Relaxed structures from a DFT study of a vacancy of W in free-standing monolayer WS2 (2H) under 2% biaxial compression

They can include metastable forms and reference structures, such as a clean host or a free molecule. Learned potentials proposed many of the starting structures, and made any amorphous part.

A slab (S72W35, charge +1, net moment 1 μB), relaxed in HSE06:
107
Lattice="18.5744 0 0 -9.2872 16.0859 0 0 0 19" pbc="T T F"
S 3.099 1.792 7.849
S -4.607 15.181 7.843
S 15.518 1.737 7.934
S 0.042 1.792 7.879
S 6.207 1.795 7.866
S 9.302 1.79 7.884
S 12.4 1.78 7.901
S 13.939 4.448 7.89
S -1.541 4.469 7.873
S 1.559 4.513 7.853
S 4.656 4.481 7.869
S 7.751 4.475 7.882
S 10.844 4.466 7.889
S -3.098 7.146 7.877
S 12.381 7.146 7.883
S 0 7.16 7.872
S 3.103 7.161 7.879
S 6.2 7.158 7.887
S 9.29 7.154 7.889
S -4.647 9.828 7.875
S -1.548 9.83 7.875
S 1.548 9.833 7.884
S 4.641 9.831 7.896
S 7.739 9.843 7.899
S 10.822 9.841 7.887
S -6.187 12.512 7.86
S -3.088 12.506 7.867
S 0.003 12.51 7.882
S 3.09 12.507 7.9
S 6.169 12.503 7.925
S 9.26 12.558 7.922
S -7.717 15.214 7.86
S -1.535 15.193 7.873
S 1.55 15.189 7.894
S 4.634 15.177 7.928
S 7.757 15.194 8.01
W 6.198 0.006 9.444
W 1.541 2.72 9.414
W 4.645 2.683 9.439
W 0.005 5.371 9.449
W -7.714 13.434 9.449
W -4.638 13.407 9.44
W -6.164 16.065 9.41
W 9.286 0.002 9.465
W -1.5 2.688 9.467
W 7.746 2.683 9.458
W 10.845 2.68 9.473
W 13.953 2.667 9.484
W -3.092 5.358 9.459
W 3.106 5.368 9.452
W 6.198 5.365 9.46
W 9.295 5.365 9.467
W 12.392 5.359 9.468
W -4.644 8.043 9.459
W -1.55 8.044 9.456
W 1.547 8.044 9.46
W 4.646 8.04 9.469
W 7.744 8.048 9.473
W 10.838 8.049 9.466
W -6.195 10.729 9.454
W -3.098 10.723 9.453
W -0.006 10.722 9.462
W 3.086 10.717 9.477
W 6.183 10.71 9.487
W 9.285 10.745 9.479
W -1.549 13.405 9.455
W 1.537 13.4 9.475
W 4.618 13.389 9.503
W 7.684 13.418 9.528
W 6.184 16.027 9.536
W 3.082 16.084 9.487
S 0.025 1.729 10.941
S -7.813 15.263 10.895
S 3.075 1.774 10.99
S 6.188 1.789 11.028
S 9.287 1.791 11.047
S -1.532 4.481 11.037
S 1.551 4.475 11.028
S 4.646 4.462 11.032
S 7.744 4.468 11.043
S 10.842 4.471 11.049
S 13.944 4.467 11.05
S -3.094 7.15 11.038
S 3.094 7.145 11.042
S 6.196 7.146 11.049
S -0.002 7.151 11.038
S 9.295 7.151 11.049
S 12.388 7.151 11.045
S -4.645 9.835 11.036
S -1.556 9.829 11.039
S 1.534 9.822 11.049
S 10.841 9.841 11.046
S -6.179 12.525 11.029
S -3.1 12.512 11.031
S -0.016 12.507 11.046
S -4.642 15.191 11.02
S -1.556 15.194 11.036
S 12.389 1.79 11.062
S 15.522 1.776 11.061
S 4.63 9.815 11.06
S 7.747 9.832 11.061
S 3.066 12.494 11.07
S 6.15 12.472 11.086
S 9.301 12.552 11.052
S 1.527 15.188 11.058
S 4.59 15.173 11.087
S 7.633 15.123 11.157

A slab (S72W35, charge +1, net moment 3 μB), relaxed in HSE06:
107
Lattice="18.5744 0 0 -9.2872 16.0859 0 0 0 19" pbc="T T F"
S 3.112 1.796 7.914
S 6.203 1.791 7.918
S 9.293 1.79 7.918
S 12.391 1.786 7.919
S 15.512 1.761 7.934
S -1.536 4.473 7.912
S 1.55 4.471 7.912
S 4.653 4.476 7.918
S 7.747 4.473 7.918
S 10.841 4.469 7.919
S 13.938 4.461 7.918
S -3.095 7.146 7.919
S 0.001 7.149 7.917
S 3.096 7.147 7.918
S 12.384 7.15 7.918
S 6.197 7.153 7.918
S 9.291 7.154 7.919
S -4.646 9.832 7.92
S -1.552 9.828 7.917
S 1.541 9.825 7.918
S 4.637 9.823 7.918
S 7.743 9.838 7.92
S 10.832 9.84 7.918
S -6.182 12.519 7.913
S -3.095 12.512 7.918
S -0.008 12.508 7.917
S 3.076 12.5 7.916
S 6.155 12.493 7.908
S 9.281 12.552 7.935
S -4.641 15.193 7.913
S -1.55 15.194 7.918
S 1.538 15.19 7.918
S 4.61 15.169 7.907
S 0.016 1.723 7.985
S -7.788 15.238 7.987
S 7.722 15.182 7.979
W 3.114 0.022 9.499
W 6.194 0.003 9.5
W 9.284 0.002 9.5
W -1.503 2.695 9.498
W 1.576 2.686 9.498
W 4.656 2.688 9.5
W 7.748 2.685 9.5
W 10.842 2.68 9.499
W 13.948 2.672 9.499
W 0.003 5.362 9.499
W 3.1 5.363 9.499
W 6.2 5.367 9.5
W 9.294 5.366 9.499
W 12.39 5.361 9.499
W 15.481 5.354 9.498
W -4.645 8.042 9.499
W -1.548 8.041 9.499
W 1.548 8.04 9.499
W 4.644 8.039 9.5
W 7.743 8.049 9.5
W 10.838 8.05 9.499
W -3.097 10.724 9.499
W -0.005 10.721 9.499
W 3.087 10.716 9.5
W 6.184 10.717 9.5
W 9.288 10.742 9.5
W 12.378 10.73 9.499
W -7.704 13.436 9.5
W -4.642 13.408 9.499
W -1.551 13.407 9.499
W 1.536 13.401 9.5
W 4.62 13.391 9.5
W 7.676 13.391 9.5
W 6.149 16.038 9.5
W 3.086 16.083 9.499
S 0.015 1.721 11.009
S -7.789 15.238 11.011
S 7.72 15.181 11.024
S 3.111 1.796 11.084
S 6.203 1.791 11.081
S 9.293 1.79 11.081
S 12.391 1.786 11.079
S 15.512 1.762 11.064
S -1.536 4.472 11.085
S 1.55 4.47 11.085
S 4.653 4.476 11.081
S 7.747 4.473 11.081
S 10.841 4.469 11.079
S 13.938 4.461 11.08
S -3.095 7.146 11.078
S 0 7.149 11.081
S 3.096 7.147 11.081
S 12.384 7.15 11.08
S 6.197 7.153 11.081
S 9.291 7.154 11.08
S -4.646 9.832 11.078
S -1.552 9.828 11.081
S 1.541 9.825 11.081
S 4.636 9.822 11.081
S 7.743 9.837 11.08
S 10.832 9.84 11.08
S -6.182 12.519 11.086
S -3.095 12.511 11.081
S -0.008 12.508 11.081
S 3.076 12.5 11.083
S 6.154 12.493 11.093
S 9.282 12.552 11.065
S -4.641 15.193 11.086
S -1.55 15.194 11.081
S 1.538 15.19 11.081
S 4.61 15.169 11.092

A slab (S72W35, charge +1, net moment 3 μB), relaxed in HSE06:
107
Lattice="18.5744 0 0 -9.2872 16.0859 0 0 0 19" pbc="T T F"
S 3.061 1.761 7.934
S 6.18 1.786 7.919
S 9.278 1.79 7.916
S 12.369 1.792 7.915
S 15.46 1.797 7.91
S -1.553 4.471 7.909
S 1.534 4.472 7.911
S 4.634 4.46 7.917
S 7.731 4.469 7.918
S 10.824 4.473 7.916
S 13.919 4.477 7.915
S -3.099 7.147 7.915
S -0.003 7.149 7.915
S 3.093 7.146 7.917
S 6.188 7.15 7.916
S 9.281 7.154 7.918
S 12.375 7.153 7.916
S -4.639 9.823 7.917
S -1.544 9.825 7.916
S 1.549 9.828 7.915
S 4.644 9.832 7.917
S 7.741 9.84 7.916
S 10.83 9.838 7.919
S -6.157 12.494 7.908
S -3.079 12.5 7.916
S 0.005 12.508 7.915
S 3.092 12.511 7.914
S 6.179 12.519 7.908
S 9.292 12.553 7.933
S -4.614 15.169 7.909
S -1.541 15.19 7.917
S 1.546 15.194 7.914
S 4.637 15.193 7.907
S -0.018 1.722 7.984
S -7.728 15.184 7.983
S 7.781 15.236 7.976
W 9.288 0.002 9.497
W 12.378 0.004 9.495
W 15.458 0.023 9.493
W 1.5 2.695 9.498
W 4.625 2.672 9.499
W 7.73 2.681 9.498
W 10.824 2.685 9.497
W 13.916 2.688 9.496
W 16.996 2.685 9.495
W -0.006 5.362 9.496
W 3.091 5.354 9.497
W 6.182 5.361 9.498
W 9.278 5.366 9.498
W 12.372 5.367 9.497
W 15.472 5.362 9.497
W -1.55 8.039 9.497
W 1.545 8.041 9.497
W 4.642 8.042 9.497
W 7.734 8.05 9.497
W 10.829 8.05 9.498
W 13.928 8.039 9.498
W -6.187 10.717 9.499
W -3.089 10.716 9.498
W 0.003 10.721 9.497
W 3.095 10.725 9.496
W 6.194 10.73 9.496
W 9.284 10.743 9.498
W -7.679 13.392 9.501
W -4.623 13.391 9.5
W -1.539 13.401 9.498
W 1.548 13.407 9.496
W 4.639 13.408 9.494
W 7.701 13.436 9.495
W -6.152 16.039 9.502
W -3.089 16.083 9.499
S -0.017 1.72 11.006
S -7.719 15.179 11.029
S 7.79 15.239 11.001
S 3.061 1.763 11.065
S 6.181 1.787 11.079
S 9.279 1.79 11.079
S 12.37 1.791 11.077
S 15.461 1.795 11.079
S -1.552 4.469 11.083
S 1.534 4.473 11.083
S 4.634 4.462 11.079
S 7.731 4.47 11.078
S 10.825 4.473 11.079
S 13.919 4.475 11.078
S -3.099 7.146 11.079
S -0.003 7.149 11.078
S 3.093 7.146 11.076
S 6.187 7.151 11.078
S 9.28 7.154 11.078
S 12.375 7.152 11.079
S -4.639 9.822 11.08
S -1.543 9.824 11.079
S 1.55 9.828 11.078
S 4.644 9.833 11.075
S 7.739 9.841 11.077
S 10.829 9.838 11.078
S -6.157 12.493 11.093
S -3.078 12.499 11.082
S 0.006 12.508 11.079
S 3.093 12.512 11.077
S 6.179 12.52 11.081
S 9.288 12.553 11.062
S -4.612 15.169 11.092
S -1.539 15.19 11.08
S 1.548 15.194 11.078
S 4.64 15.193 11.081

A slab (S72W35, charge +1, net moment 1 μB), relaxed in HSE06:
107
Lattice="18.5744 0 0 -9.2872 16.0859 0 0 0 19" pbc="T T F"
S 3.088 1.783 7.931
S 6.198 1.792 7.919
S 9.294 1.791 7.918
S 12.393 1.785 7.919
S 15.519 1.756 7.937
S -1.536 4.471 7.919
S 1.554 4.492 7.913
S 4.651 4.471 7.919
S 7.747 4.472 7.919
S 10.842 4.469 7.92
S 13.941 4.457 7.921
S -3.097 7.146 7.92
S 12.384 7.149 7.919
S -0.002 7.153 7.918
S 3.097 7.151 7.918
S 6.198 7.152 7.918
S 9.292 7.154 7.919
S -4.647 9.831 7.919
S -1.553 9.827 7.918
S 1.539 9.826 7.917
S 4.633 9.821 7.917
S 7.742 9.839 7.918
S 10.831 9.843 7.92
S -6.184 12.52 7.917
S -3.094 12.508 7.917
S -0.008 12.507 7.917
S 3.075 12.499 7.914
S 6.155 12.486 7.917
S 9.279 12.559 7.934
S -4.621 15.186 7.91
S -1.545 15.192 7.918
S 1.536 15.188 7.917
S 4.606 15.174 7.918
S 7.681 15.156 7.92
S 0.035 1.752 7.975
S -7.754 15.242 7.974
W 6.2 0.006 9.5
W 9.285 0.002 9.499
W -1.501 2.685 9.501
W 1.542 2.719 9.502
W 4.647 2.683 9.5
W 7.746 2.684 9.5
W 10.844 2.681 9.5
W 13.951 2.666 9.5
W -3.092 5.356 9.501
W 0.005 5.368 9.501
W 3.105 5.367 9.5
W 6.198 5.366 9.5
W 9.294 5.366 9.5
W 12.391 5.359 9.5
W -1.551 8.042 9.5
W 1.546 8.042 9.5
W 4.645 8.04 9.5
W 7.744 8.05 9.5
W 13.929 8.042 9.5
W 10.837 8.05 9.5
W -6.195 10.73 9.499
W -3.099 10.722 9.5
W -0.007 10.72 9.5
W 3.084 10.716 9.499
W 6.18 10.709 9.499
W 9.284 10.748 9.499
W -7.715 13.442 9.498
W -4.637 13.406 9.499
W -1.55 13.404 9.5
W 1.535 13.399 9.499
W 4.615 13.388 9.499
W 7.679 13.421 9.497
W 6.177 16.025 9.499
W -6.161 16.063 9.5
W 3.078 16.083 9.499
S 0.037 1.757 11.033
S -7.754 15.242 11.024
S 3.089 1.783 11.07
S 6.198 1.792 11.081
S 9.294 1.791 11.081
S 12.393 1.784 11.08
S 15.518 1.755 11.064
S -1.536 4.472 11.084
S 1.555 4.493 11.09
S 4.652 4.472 11.081
S 7.747 4.472 11.08
S 10.842 4.469 11.08
S 13.94 4.457 11.08
S -3.097 7.146 11.081
S 12.383 7.149 11.081
S -0.002 7.153 11.083
S 3.097 7.152 11.082
S 6.198 7.153 11.081
S 9.292 7.154 11.08
S -4.647 9.831 11.08
S -1.553 9.828 11.082
S 1.54 9.826 11.082
S 4.634 9.822 11.082
S 7.742 9.839 11.08
S 10.83 9.843 11.079
S -6.184 12.52 11.082
S -3.094 12.508 11.082
S -0.008 12.507 11.082
S 3.075 12.499 11.084
S 6.157 12.487 11.08
S 9.278 12.56 11.062
S -4.62 15.185 11.089
S -1.545 15.193 11.081
S 1.536 15.188 11.082
S 4.606 15.173 11.08
S 7.684 15.159 11.073

A slab (S72W35), relaxed in HSE06:
107
Lattice="18.5744 0 0 -9.2872 16.0859 0 0 0 19" pbc="T T F"
S 3.072 1.777 7.799
S 6.201 1.786 7.837
S -0.009 1.869 7.803
S 1.549 4.528 7.826
S 4.645 4.478 7.838
S -7.659 15.135 7.776
S -4.588 15.164 7.819
S 15.511 1.733 7.948
S 9.302 1.787 7.876
S 12.402 1.777 7.908
S 13.931 4.447 7.892
S -1.565 4.491 7.865
S 7.747 4.472 7.863
S 10.841 4.463 7.885
S 12.377 7.144 7.882
S -3.102 7.153 7.872
S -0.002 7.173 7.857
S 3.102 7.172 7.86
S 6.198 7.161 7.874
S 9.286 7.154 7.882
S -4.641 9.821 7.869
S -1.541 9.833 7.868
S 1.556 9.843 7.879
S 4.648 9.844 7.895
S 7.738 9.849 7.902
S 10.818 9.839 7.885
S -6.177 12.481 7.853
S -3.074 12.496 7.852
S 0.017 12.512 7.878
S 3.107 12.518 7.911
S 9.253 12.564 7.934
S -1.522 15.187 7.859
S 1.564 15.19 7.898
S 6.19 12.528 7.952
S 4.659 15.185 7.957
S 7.827 15.244 8.099
W -6.195 16.032 9.344
W 6.202 -0.001 9.419
W 1.5 2.706 9.354
W 4.625 2.67 9.395
W 7.734 2.679 9.437
W -0.001 5.383 9.426
W 3.1 5.372 9.423
W 6.188 5.358 9.436
W -1.548 8.049 9.448
W 1.548 8.049 9.447
W -6.186 10.713 9.45
W -3.091 10.721 9.446
W -7.696 13.426 9.438
W -4.626 13.393 9.418
W -1.543 13.402 9.445
W 9.287 0 9.458
W 12.373 0 9.5
W -1.508 2.709 9.457
W 10.838 2.68 9.47
W 13.947 2.671 9.493
W -3.102 5.372 9.457
W 9.286 5.361 9.456
W 12.385 5.359 9.466
W -4.645 8.043 9.456
W 4.644 8.043 9.457
W 7.74 8.046 9.466
W 10.833 8.046 9.463
W 0 10.724 9.457
W 3.092 10.722 9.478
W 6.187 10.714 9.495
W 9.287 10.742 9.483
W 1.545 13.402 9.479
W 4.628 13.395 9.526
W 7.702 13.433 9.567
W 6.198 16.039 9.576
S -0.002 1.756 10.926
S 3.037 1.75 10.921
S -7.782 15.214 10.9
S 6.162 1.785 10.995
S 9.27 1.791 11.034
S 4.629 4.443 10.997
S -1.538 4.502 11.023
S 1.547 4.461 10.983
S 7.727 4.461 11.022
S 10.83 4.471 11.044
S 3.092 7.138 11.023
S 6.188 7.134 11.032
S 9.287 7.145 11.041
S -3.094 7.158 11.036
S 0.002 7.151 11.024
S 12.383 7.151 11.041
S -4.637 9.831 11.032
S -1.551 9.83 11.033
S 1.537 9.82 11.043
S 10.844 9.835 11.045
S -6.162 12.508 11.012
S -3.097 12.513 11.02
S -0.015 12.507 11.042
S -4.654 15.194 10.974
S -1.562 15.193 11.022
S 12.379 1.796 11.068
S 15.522 1.799 11.074
S 13.938 4.476 11.052
S 4.632 9.809 11.058
S 7.747 9.825 11.061
S 3.067 12.494 11.078
S 6.157 12.469 11.106
S 9.322 12.545 11.06
S 1.522 15.191 11.061
S 4.589 15.179 11.11
S 7.619 15.12 11.224

A slab (S72W35, net moment 2 μB), relaxed in HSE06:
107
Lattice="18.5744 0 0 -9.2872 16.0859 0 0 0 19" pbc="T T F"
S 7.592 15.107 7.83
S 12.398 1.79 7.941
S 15.539 1.766 7.948
S 4.624 9.809 7.942
S 7.749 9.842 7.942
S 3.053 12.486 7.93
S 6.132 12.462 7.908
S 9.3 12.574 7.949
S 1.52 15.186 7.942
S 4.571 15.165 7.908
S 3.12 1.801 8
S 6.206 1.797 7.974
S 9.296 1.794 7.956
S -1.515 4.449 7.978
S 1.558 4.453 7.982
S 4.659 4.476 7.974
S 7.754 4.477 7.961
S 10.852 4.475 7.955
S 13.956 4.463 7.956
S -3.088 7.141 7.97
S 0.001 7.136 7.972
S 3.093 7.138 7.965
S 6.202 7.154 7.956
S 9.302 7.16 7.955
S 12.394 7.156 7.96
S -4.647 9.841 7.97
S -1.559 9.824 7.967
S 1.529 9.814 7.956
S 10.843 9.855 7.956
S -6.192 12.55 7.978
S -3.107 12.519 7.972
S -0.024 12.503 7.956
S -4.652 15.209 7.983
S -1.559 15.196 7.965
S 0.053 1.655 8.091
S -7.829 15.305 8.093
W 9.285 0.002 9.536
W -1.467 2.653 9.547
W 7.76 2.691 9.544
W 10.854 2.683 9.529
W 13.963 2.662 9.52
W -3.081 5.345 9.547
W 6.21 5.375 9.544
W 9.305 5.372 9.536
W 12.402 5.361 9.536
W -4.64 8.045 9.545
W -1.546 8.037 9.55
W 1.547 8.036 9.546
W 4.645 8.04 9.536
W 7.751 8.059 9.53
W 10.843 8.06 9.536
W -6.198 10.745 9.547
W -3.1 10.728 9.55
W -0.01 10.718 9.541
W 3.079 10.712 9.526
W 6.175 10.708 9.513
W 9.287 10.761 9.521
W -1.554 13.408 9.546
W 1.529 13.397 9.526
W 4.603 13.382 9.495
W 7.661 13.415 9.463
W -7.723 13.489 9.549
W 6.161 16.013 9.462
W 3.074 16.079 9.513
W 3.126 0.036 9.594
W 6.201 0.009 9.556
W 1.594 2.689 9.594
W 4.674 2.698 9.565
W 0.013 5.354 9.561
W 3.109 5.365 9.556
W -4.644 13.42 9.561
S 7.724 15.183 10.974
S 0.067 1.747 11.14
S 15.527 1.72 11.068
S 6.227 1.799 11.137
S 9.311 1.792 11.116
S 12.407 1.777 11.099
S -1.529 4.444 11.132
S 13.948 4.443 11.113
S 4.671 4.493 11.137
S 7.763 4.482 11.122
S 10.853 4.469 11.113
S -3.094 7.139 11.125
S 0.003 7.149 11.133
S 3.104 7.157 11.128
S 6.208 7.168 11.116
S 9.297 7.164 11.113
S 12.386 7.151 11.118
S -4.651 9.837 11.126
S -1.552 9.828 11.128
S 1.543 9.828 11.12
S 4.636 9.83 11.107
S 7.743 9.856 11.1
S 10.822 9.857 11.113
S -6.203 12.539 11.133
S -3.095 12.514 11.133
S -0.004 12.508 11.119
S 3.08 12.502 11.1
S 6.156 12.5 11.073
S 9.253 12.586 11.069
S -1.537 15.196 11.128
S 1.544 15.186 11.107
S 4.616 15.167 11.073
S -7.74 15.269 11.142
S 3.146 1.817 11.17
S 1.566 4.49 11.156
S -4.616 15.198 11.157

A slab (S72W35), relaxed in HSE06:
107
Lattice="18.5744 0 0 -9.2872 16.0859 0 0 0 19" pbc="T T F"
S 7.623 15.126 7.79
S 12.383 1.796 7.94
S 15.523 1.798 7.94
S 4.632 9.811 7.943
S 7.746 9.825 7.938
S 3.069 12.496 7.927
S 6.155 12.472 7.899
S 9.318 12.543 7.936
S 1.526 15.192 7.943
S 4.592 15.181 7.9
S 6.164 1.787 7.998
S 9.274 1.791 7.966
S 4.629 4.445 7.999
S -1.538 4.498 7.984
S 1.546 4.462 8.017
S 7.729 4.462 7.975
S 10.832 4.47 7.959
S 13.939 4.474 7.956
S 3.092 7.139 7.975
S 6.188 7.135 7.965
S 9.288 7.145 7.958
S 12.384 7.15 7.961
S -3.093 7.156 7.968
S 0.002 7.151 7.977
S -4.636 9.829 7.967
S -1.549 9.829 7.967
S 1.539 9.821 7.958
S 10.844 9.834 7.954
S -6.16 12.504 7.98
S -3.093 12.512 7.975
S -0.012 12.508 7.958
S -4.65 15.194 8.015
S -1.558 15.194 7.975
S -0.004 1.75 8.086
S 3.036 1.754 8.071
S -7.77 15.205 8.078
W 7.703 13.434 9.437
W 6.198 16.039 9.439
W 9.288 0 9.542
W 12.373 0 9.509
W 10.839 2.68 9.534
W 13.947 2.672 9.518
W -3.102 5.373 9.549
W 9.286 5.361 9.544
W 12.385 5.359 9.538
W -4.644 8.043 9.546
W 4.644 8.043 9.542
W 7.74 8.046 9.533
W 10.834 8.046 9.538
W -6.185 10.713 9.547
W 0.001 10.724 9.543
W 3.093 10.723 9.524
W 6.187 10.715 9.507
W 9.288 10.742 9.516
W 1.545 13.403 9.525
W 4.628 13.396 9.483
W 6.203 -0.001 9.574
W -1.508 2.709 9.557
W 1.5 2.706 9.645
W 4.625 2.67 9.598
W 7.735 2.679 9.56
W -0.001 5.384 9.576
W 3.101 5.372 9.575
W 6.188 5.358 9.56
W -1.547 8.049 9.553
W 1.548 8.049 9.553
W -3.09 10.721 9.552
W -7.695 13.425 9.551
W -4.625 13.393 9.573
W -1.542 13.402 9.552
W -6.194 16.032 9.642
S 7.824 15.241 10.914
S 15.51 1.735 11.066
S 9.3 1.787 11.125
S 12.399 1.778 11.1
S 13.931 4.45 11.115
S -1.563 4.496 11.143
S 7.746 4.472 11.134
S 10.839 4.464 11.118
S 12.377 7.146 11.12
S -3.101 7.156 11.131
S -0.001 7.174 11.144
S 3.103 7.172 11.138
S 6.198 7.161 11.124
S 9.286 7.155 11.117
S -4.641 9.823 11.13
S -1.542 9.834 11.132
S 1.556 9.843 11.122
S 4.649 9.843 11.106
S 7.74 9.85 11.098
S 10.819 9.84 11.113
S -6.176 12.486 11.139
S -3.076 12.499 11.143
S 0.015 12.512 11.122
S 3.106 12.517 11.094
S 6.192 12.526 11.053
S 9.259 12.564 11.062
S -1.525 15.187 11.138
S 1.561 15.19 11.106
S 4.656 15.184 11.054
S 3.074 1.774 11.193
S 6.2 1.785 11.157
S -0.007 1.879 11.21
S 1.552 4.528 11.173
S 4.646 4.476 11.157
S -7.668 15.144 11.202
S -4.59 15.165 11.171

A slab (S72W35, charge -1, net moment 1 μB), relaxed in r2SCAN+rVV10:
107
Lattice="18.6395 0 0 -9.3197 16.1423 0 0 0 19" pbc="T T F"
S 15.578 1.744 7.933
S 0.003 1.825 7.863
S 3.107 1.794 7.855
S 6.223 1.796 7.875
S 9.331 1.795 7.89
S 12.445 1.787 7.902
S -1.557 4.502 7.882
S 1.56 4.508 7.872
S 4.666 4.492 7.876
S 7.775 4.489 7.886
S 10.881 4.483 7.894
S 13.989 4.468 7.895
S -3.107 7.178 7.887
S 0 7.185 7.88
S 3.109 7.183 7.882
S 6.22 7.183 7.891
S 9.323 7.182 7.894
S 12.426 7.174 7.893
S -4.657 9.861 7.887
S -1.552 9.865 7.885
S 1.551 9.865 7.889
S 4.653 9.863 7.896
S 7.77 9.883 7.902
S 10.864 9.88 7.894
S -6.197 12.541 7.879
S -3.097 12.549 7.879
S 3.095 12.548 7.9
S 6.187 12.545 7.921
S 0 12.552 7.889
S 9.299 12.617 7.929
S -7.73 15.226 7.852
S -4.635 15.238 7.87
S -1.545 15.243 7.881
S 1.549 15.24 7.895
S 4.64 15.228 7.922
S 7.753 15.236 7.991
W 1.546 2.689 9.431
W -6.218 16.138 9.428
W 6.223 0 9.46
W 9.317 -0.001 9.475
W -1.481 2.704 9.467
W 4.659 2.69 9.451
W 7.77 2.692 9.468
W 10.883 2.689 9.479
W 14.004 2.679 9.486
W -3.108 5.387 9.472
W 0.001 5.394 9.46
W 3.112 5.389 9.461
W 6.217 5.383 9.468
W 9.325 5.384 9.475
W 12.435 5.377 9.477
W -4.657 8.072 9.474
W -1.552 8.074 9.471
W 1.552 8.072 9.471
W 4.658 8.069 9.475
W 7.77 8.08 9.479
W 10.875 8.08 9.477
W 6.2 10.747 9.49
W -6.208 10.757 9.472
W -3.103 10.761 9.47
W -0.004 10.759 9.475
W 3.096 10.754 9.483
W 9.322 10.788 9.485
W -4.648 13.446 9.459
W 1.542 13.446 9.482
W 4.63 13.434 9.502
W -7.717 13.507 9.46
W -1.553 13.45 9.47
W 7.706 13.471 9.523
W 3.088 16.137 9.49
W 6.201 16.081 9.525
S 0.003 1.763 10.987
S 3.09 1.783 11.017
S 6.208 1.795 11.044
S -1.545 4.501 11.049
S 1.557 4.48 11.033
S 4.659 4.478 11.045
S -6.195 12.555 11.047
S -7.798 15.267 10.976
S -4.663 15.251 11.03
S 9.319 1.796 11.057
S 12.437 1.795 11.068
S 15.584 1.775 11.056
S 7.768 4.484 11.054
S 10.878 4.485 11.06
S 13.992 4.479 11.062
S -3.104 7.178 11.058
S 0.001 7.175 11.055
S 3.104 7.169 11.056
S 6.216 7.172 11.058
S 9.324 7.178 11.06
S 12.429 7.176 11.059
S 4.646 9.849 11.069
S -4.655 9.865 11.057
S -1.556 9.863 11.059
S 1.543 9.856 11.063
S 7.774 9.873 11.068
S 10.875 9.878 11.062
S 3.078 12.538 11.078
S 6.171 12.519 11.088
S -3.106 12.556 11.054
S -0.012 12.55 11.062
S 9.33 12.61 11.052
S -1.56 15.245 11.055
S 1.533 15.241 11.069
S 4.608 15.226 11.088
S 7.655 15.18 11.148

A slab (S72W35, charge -1, net moment 3 μB), relaxed in r2SCAN+rVV10:
107
Lattice="18.6395 0 0 -9.3197 16.1423 0 0 0 19" pbc="T T F"
S 15.615 1.744 7.943
S 0.051 1.819 7.936
S 3.109 1.807 7.918
S 6.219 1.796 7.917
S 9.333 1.791 7.917
S 12.458 1.782 7.918
S -1.535 4.502 7.916
S 1.568 4.523 7.908
S 4.669 4.492 7.916
S 7.778 4.481 7.917
S 10.891 4.474 7.918
S 14.006 4.461 7.918
S -3.106 7.18 7.916
S -0.001 7.193 7.913
S 3.108 7.187 7.913
S 6.218 7.173 7.917
S 9.329 7.168 7.917
S 12.435 7.165 7.917
S -4.672 9.875 7.917
S -1.566 9.875 7.915
S 1.541 9.87 7.914
S 4.648 9.857 7.913
S 7.764 9.856 7.916
S 10.872 9.863 7.917
S 3.087 12.545 7.912
S 6.184 12.523 7.91
S -6.239 12.582 7.916
S -3.126 12.566 7.917
S -0.017 12.559 7.915
S 9.307 12.554 7.92
S 1.545 15.24 7.916
S 4.645 15.219 7.917
S 7.758 15.192 7.94
S -4.689 15.254 7.914
S -1.567 15.25 7.917
S -7.878 15.318 7.983
W 3.085 0.019 9.501
W 6.198 0.004 9.501
W -1.459 2.705 9.498
W 1.575 2.738 9.499
W 4.668 2.699 9.501
W 7.777 2.688 9.501
W 10.896 2.68 9.5
W 14.026 2.663 9.5
W -3.097 5.384 9.5
W 0.01 5.406 9.5
W 3.117 5.402 9.501
W 6.223 5.381 9.501
W 9.334 5.374 9.501
W 12.447 5.367 9.5
W -4.661 8.076 9.5
W -1.556 8.083 9.5
W 1.551 8.082 9.5
W 4.659 8.071 9.501
W 7.772 8.065 9.501
W 10.881 8.066 9.501
W 6.198 10.741 9.501
W -3.12 10.771 9.501
W -0.013 10.767 9.5
W 3.094 10.756 9.5
W 9.316 10.755 9.501
W 12.414 10.776 9.501
W 1.539 13.447 9.5
W 4.638 13.429 9.501
W 7.732 13.415 9.502
W -4.682 13.466 9.501
W -1.569 13.457 9.501
W 10.842 13.471 9.502
W 6.24 16.049 9.501
W -0.005 16.14 9.501
W 3.103 16.131 9.5
S -7.878 15.319 11.019
S 15.615 1.745 11.056
S 0.05 1.814 11.057
S 3.108 1.808 11.082
S 6.218 1.797 11.085
S 9.334 1.791 11.084
S 12.459 1.782 11.082
S -1.535 4.501 11.082
S 1.567 4.522 11.092
S 4.669 4.492 11.086
S 7.779 4.481 11.085
S 10.892 4.474 11.083
S 14.007 4.461 11.081
S -3.106 7.18 11.084
S -0.002 7.192 11.088
S 3.107 7.187 11.088
S 6.218 7.173 11.085
S 9.329 7.168 11.084
S 12.435 7.165 11.084
S -4.672 9.875 11.084
S -1.566 9.874 11.086
S 1.541 9.87 11.087
S 4.648 9.857 11.088
S 7.764 9.856 11.086
S 10.872 9.862 11.085
S 3.087 12.545 11.088
S 6.183 12.522 11.092
S -6.238 12.582 11.087
S -3.126 12.566 11.085
S -0.017 12.559 11.086
S 9.308 12.553 11.083
S 1.545 15.24 11.085
S 4.645 15.219 11.084
S 7.754 15.189 11.068
S -4.689 15.255 11.089
S -1.567 15.25 11.085
